Relaxed structures from a DFT study of SiH(CH3)2 adsorbed on Co(0001)

They can include metastable forms and reference structures, such as a clean host or a free molecule. Learned potentials proposed many of the starting structures, and made any amorphous part.

A slab (C2Co64H7Si, net moment 102.9 μB), relaxed in rev-vdW-DF2 with the first 32 atoms held:
74
Lattice="9.913 0 0 -4.9565 8.5849 0 0 0 22.5" pbc="T T F"
Co 0 1.431 6
Co 2.478 1.431 6
Co 4.957 1.431 6
Co 7.435 1.431 6
Co -1.239 3.577 6
Co 1.239 3.577 6
Co 3.717 3.577 6
Co 6.196 3.577 6
Co -2.478 5.723 6
Co 0 5.723 6
Co 2.478 5.723 6
Co 4.957 5.723 6
Co -3.717 7.87 6
Co -1.239 7.87 6
Co 1.239 7.87 6
Co 3.717 7.87 6
Co 1.239 0.715 8.001
Co 3.717 0.715 8.001
Co 6.196 0.715 8.001
Co 8.674 0.715 8.001
Co 0 2.862 8.001
Co 2.478 2.862 8.001
Co 4.957 2.862 8.001
Co 7.435 2.862 8.001
Co -1.239 5.008 8.001
Co 1.239 5.008 8.001
Co 3.717 5.008 8.001
Co 6.196 5.008 8.001
Co -2.478 7.154 8.001
Co 0 7.154 8.001
Co 2.478 7.154 8.001
Co 4.957 7.154 8.001
Co 0.008 1.425 10.036
Co 2.487 1.426 10.038
Co 4.965 1.424 10.022
Co 7.438 1.427 10.04
Co -1.231 3.571 10.036
Co 1.246 3.571 10.037
Co 3.726 3.573 10.03
Co -2.475 5.716 10.036
Co 0.009 5.72 10.039
Co 2.489 5.72 10.044
Co 4.97 5.715 10.045
Co -3.708 7.865 10.039
Co -1.234 7.863 10.044
Co 1.248 7.864 10.042
Co 3.726 7.864 10.04
Co 6.196 3.586 10.056
Co 1.247 0.716 11.976
Co 3.73 0.724 11.979
Co 6.195 0.712 11.979
Co 8.68 0.715 11.976
Co 4.951 2.838 12
Co 7.441 2.85 11.985
Co 0.009 2.857 11.975
Co 2.487 2.854 11.977
Co -1.214 5.006 11.97
Co 1.245 5.002 11.979
Co 3.716 4.995 11.974
Co -2.466 7.161 11.984
Co 0.009 7.154 11.983
Co 2.484 7.155 11.982
Co 4.953 7.169 11.973
Co 6.224 5.047 12.061
H 6.427 5.4 13.586
Si 5.577 3.897 13.943
H 7.748 2.718 14.545
H 3.477 5.16 14.6
C 6.844 3.058 15.076
C 4.234 4.543 15.111
H 6.381 2.176 15.547
H 3.715 3.688 15.573
H 7.153 3.759 15.869
H 4.693 5.149 15.91

A slab (C2Co64H7Si, net moment 103.2 μB), relaxed in rev-vdW-DF2 with the first 32 atoms held:
74
Lattice="9.913 0 0 -4.9565 8.5849 0 0 0 22.5" pbc="T T F"
Co 0 1.431 6
Co 2.478 1.431 6
Co 4.957 1.431 6
Co 7.435 1.431 6
Co -1.239 3.577 6
Co 1.239 3.577 6
Co 3.717 3.577 6
Co 6.196 3.577 6
Co -2.478 5.723 6
Co 0 5.723 6
Co 2.478 5.723 6
Co 4.957 5.723 6
Co -3.717 7.87 6
Co -1.239 7.87 6
Co 1.239 7.87 6
Co 3.717 7.87 6
Co 1.239 0.715 8.001
Co 3.717 0.715 8.001
Co 6.196 0.715 8.001
Co 8.674 0.715 8.001
Co 0 2.862 8.001
Co 2.478 2.862 8.001
Co 4.957 2.862 8.001
Co 7.435 2.862 8.001
Co -1.239 5.008 8.001
Co 1.239 5.008 8.001
Co 3.717 5.008 8.001
Co 6.196 5.008 8.001
Co -2.478 7.154 8.001
Co 0 7.154 8.001
Co 2.478 7.154 8.001
Co 4.957 7.154 8.001
Co 2.478 1.424 10.046
Co 4.962 1.425 10.039
Co 7.445 1.43 10.042
Co -1.236 3.573 10.024
Co 1.244 3.572 10.031
Co 3.722 3.57 10.043
Co 6.199 3.573 10.043
Co -2.473 5.722 10.046
Co 0.005 5.718 10.038
Co 2.483 5.721 10.038
Co 4.962 5.718 10.04
Co -3.711 7.871 10.037
Co -1.233 7.863 10.038
Co 1.245 7.865 10.038
Co 3.722 7.867 10.038
Co 0.02 1.427 10.056
Co 3.74 0.71 11.973
Co 6.201 0.711 11.976
Co 8.669 0.717 11.988
Co -0.008 2.877 11.998
Co 2.476 2.87 11.976
Co 4.963 2.857 11.981
Co 7.441 2.864 11.98
Co -1.23 4.994 11.981
Co 1.238 5.005 11.978
Co 3.718 5.006 11.978
Co 6.2 5.001 11.985
Co -2.469 7.141 11.986
Co 0.007 7.147 11.978
Co 2.479 7.149 11.977
Co 4.952 7.135 11.971
Co 1.263 0.675 12.061
H 1.468 0.335 13.593
Si 0.613 1.825 13.948
H 8.429 0.539 14.582
H 2.768 3.012 14.578
C 9.172 1.168 15.099
C 1.859 2.67 15.098
H 8.636 2.019 15.548
H 1.385 3.551 15.56
H -0.287 0.573 15.909
H 2.159 1.973 15.899

A slab (C2Co64H7Si, net moment 102.9 μB), relaxed in rev-vdW-DF2 with the first 32 atoms held:
74
Lattice="9.913 0 0 -4.9565 8.5849 0 0 0 22.5" pbc="T T F"
Co 0 1.431 6
Co 2.478 1.431 6
Co 4.957 1.431 6
Co 7.435 1.431 6
Co -1.239 3.577 6
Co 1.239 3.577 6
Co 3.717 3.577 6
Co 6.196 3.577 6
Co -2.478 5.723 6
Co 0 5.723 6
Co 2.478 5.723 6
Co 4.957 5.723 6
Co -3.717 7.87 6
Co -1.239 7.87 6
Co 1.239 7.87 6
Co 3.717 7.87 6
Co 1.239 0.715 8.001
Co 3.717 0.715 8.001
Co 6.196 0.715 8.001
Co 8.674 0.715 8.001
Co 0 2.862 8.001
Co 2.478 2.862 8.001
Co 4.957 2.862 8.001
Co 7.435 2.862 8.001
Co -1.239 5.008 8.001
Co 1.239 5.008 8.001
Co 3.717 5.008 8.001
Co 6.196 5.008 8.001
Co -2.478 7.154 8.001
Co 0 7.154 8.001
Co 2.478 7.154 8.001
Co 4.957 7.154 8.001
Co 0.005 1.43 10.041
Co 2.487 1.426 10.04
Co 4.971 1.424 10.044
Co -1.229 3.573 10.022
Co 1.248 3.572 10.042
Co 3.725 3.569 10.043
Co 6.204 3.572 10.029
Co -2.47 5.718 10.037
Co 0.008 5.723 10.044
Co 2.486 5.718 10.039
Co 4.965 5.721 10.037
Co -3.709 7.866 10.036
Co -1.231 7.864 10.039
Co 1.247 7.87 10.036
Co 3.726 7.866 10.036
Co 7.428 1.426 10.056
Co 1.243 0.71 11.976
Co 3.704 0.711 11.974
Co 8.687 0.716 11.986
Co 0.003 2.864 11.979
Co 2.481 2.857 11.983
Co 4.967 2.87 11.973
Co 7.454 2.878 12
Co -1.241 4.993 11.979
Co 1.244 5.001 11.983
Co 3.726 5.006 11.979
Co 6.206 5.004 11.976
Co -2.475 7.147 11.976
Co 0 7.14 11.984
Co 2.493 7.133 11.97
Co 4.965 7.148 11.975
Co 6.175 0.672 12.062
H 5.961 0.326 13.586
Si 6.87 1.794 13.943
H 8.973 0.487 14.534
H 4.745 2.999 14.608
C 8.223 1.092 15.068
C 5.659 2.655 15.117
H 8.75 1.924 15.561
H 6.149 3.538 15.559
H 7.761 0.458 15.844
H 5.37 1.97 15.931

A slab (C2Co64H7Si, net moment 102.9 μB), relaxed in rev-vdW-DF2 with the first 32 atoms held:
74
Lattice="9.913 0 0 -4.9565 8.5849 0 0 0 22.5" pbc="T T F"
Co 0 1.431 6
Co 2.478 1.431 6
Co 4.957 1.431 6
Co 7.435 1.431 6
Co -1.239 3.577 6
Co 1.239 3.577 6
Co 3.717 3.577 6
Co 6.196 3.577 6
Co -2.478 5.723 6
Co 0 5.723 6
Co 2.478 5.723 6
Co 4.957 5.723 6
Co -3.717 7.87 6
Co -1.239 7.87 6
Co 1.239 7.87 6
Co 3.717 7.87 6
Co 1.239 0.715 8.001
Co 3.717 0.715 8.001
Co 6.196 0.715 8.001
Co 8.674 0.715 8.001
Co 0 2.862 8.001
Co 2.478 2.862 8.001
Co 4.957 2.862 8.001
Co 7.435 2.862 8.001
Co -1.239 5.008 8.001
Co 1.239 5.008 8.001
Co 3.717 5.008 8.001
Co 6.196 5.008 8.001
Co -2.478 7.154 8.001
Co 0 7.154 8.001
Co 2.478 7.154 8.001
Co 4.957 7.154 8.001
Co 0.005 1.43 10.04
Co 2.487 1.426 10.04
Co 4.971 1.424 10.045
Co -1.229 3.573 10.022
Co 1.248 3.572 10.042
Co 3.725 3.569 10.044
Co 6.204 3.572 10.03
Co -2.47 5.718 10.038
Co 0.008 5.722 10.044
Co 2.486 5.717 10.039
Co 4.965 5.721 10.037
Co -3.709 7.866 10.036
Co -1.231 7.864 10.039
Co 1.247 7.87 10.036
Co 3.726 7.865 10.036
Co 7.427 1.426 10.056
Co 1.243 0.711 11.976
Co 3.703 0.711 11.973
Co 8.687 0.716 11.984
Co 0.002 2.864 11.979
Co 2.48 2.857 11.982
Co 4.967 2.87 11.974
Co 7.452 2.879 12
Co -1.241 4.993 11.979
Co 1.244 5 11.983
Co 3.726 5.006 11.979
Co 6.206 5.004 11.977
Co -2.475 7.147 11.976
Co 0 7.14 11.984
Co 2.493 7.133 11.971
Co 4.965 7.148 11.976
Co 6.176 0.671 12.061
H 5.973 0.319 13.586
Si 6.842 1.811 13.943
H 8.952 0.531 14.552
H 4.693 2.995 14.592
C 8.202 1.142 15.08
C 5.604 2.649 15.106
H 8.729 1.988 15.551
H 6.082 3.526 15.571
H 7.751 0.524 15.874
H 5.308 1.947 15.903
